Relaxed surfaces of CsTa4Te8 (P-6m2)

Miller indices refer to the conventional cell with roughly a = 7.2 Å, c = 10.0 Å. A slab's termination, or an adsorbate's site, needn't be the most stable one. Unless it was free, the lattice is the bulk crystal's, which may come from another functional.

A (0001) slab with Ta4Te8 beyond the crystal's formula (1 Cs, 8 Ta and 16 Te atoms), relaxed in r2SCAN+rVV10:
25
Lattice="7.4179 0 0 -3.7089 6.4241 0 0 0 30.0545" pbc="T T F"
Te 3.709 2.141 8.204
Te 0 2.163 8.349
Te -1.835 5.342 8.349
Te 1.835 5.342 8.349
Ta 0 0 10.09
Ta 3.709 0.133 10.111
Ta 1.97 3.145 10.111
Ta 5.448 3.145 10.111
Te 0 2.144 11.866
Te -1.852 5.352 11.866
Te 1.852 5.352 11.866
Te 3.709 2.141 12.037
Cs 0 4.283 15.027
Te 3.709 2.141 18.018
Te 0 2.144 18.188
Te -1.852 5.352 18.188
Te 1.852 5.352 18.188
Ta 3.709 0.133 19.944
Ta 1.97 3.145 19.944
Ta 5.448 3.145 19.944
Ta 0 0 19.964
Te 0 2.163 21.705
Te -1.835 5.342 21.705
Te 1.835 5.342 21.705
Te 3.709 2.141 21.851

A (0001) slab (4 Cs, 16 Ta and 32 Te atoms), relaxed in r2SCAN+rVV10:
52
Lattice="7.4179 0 0 0 12.8481 0 0 0 35.994" pbc="T T F"
Cs 3.709 10.704 8.432
Te 3.709 2.148 11.161
Te 0 8.564 11.154
Te 0 2.168 11.32
Te 1.833 5.334 11.314
Te 5.585 5.334 11.314
Te 3.709 8.561 11.35
Te 1.852 11.791 11.35
Te 5.566 11.791 11.35
Ta 0 0.033 13.097
Ta 3.709 0.161 13.095
Ta 1.974 3.141 13.083
Ta 5.444 3.141 13.083
Ta 3.709 6.387 13.07
Ta 0 6.556 13.074
Ta 1.72 9.569 13.086
Ta 5.698 9.569 13.086
Te 0 2.165 14.848
Te 1.843 5.348 14.833
Te 5.574 5.348 14.833
Te 3.709 8.561 14.813
Te 1.861 11.777 14.835
Te 5.556 11.777 14.835
Te 3.709 2.153 15.017
Te 0 8.558 15.008
Cs 0 4.297 17.997
Cs 3.709 10.658 17.997
Te 3.709 2.153 20.977
Te 0 8.558 20.986
Te 0 2.165 21.146
Te 1.843 5.348 21.161
Te 5.574 5.348 21.161
Te 3.709 8.561 21.181
Te 1.861 11.777 21.159
Te 5.556 11.777 21.159
Ta 0 0.033 22.897
Ta 3.709 0.161 22.899
Ta 1.974 3.141 22.911
Ta 5.444 3.141 22.911
Ta 3.709 6.387 22.924
Ta 0 6.556 22.92
Ta 1.72 9.569 22.908
Ta 5.698 9.569 22.908
Te 3.709 8.561 24.644
Te 1.852 11.791 24.644
Te 5.566 11.791 24.644
Te 0 2.168 24.673
Te 1.833 5.334 24.68
Te 5.585 5.334 24.68
Te 3.709 2.148 24.833
Te 0 8.564 24.84
Cs 3.709 10.704 27.562
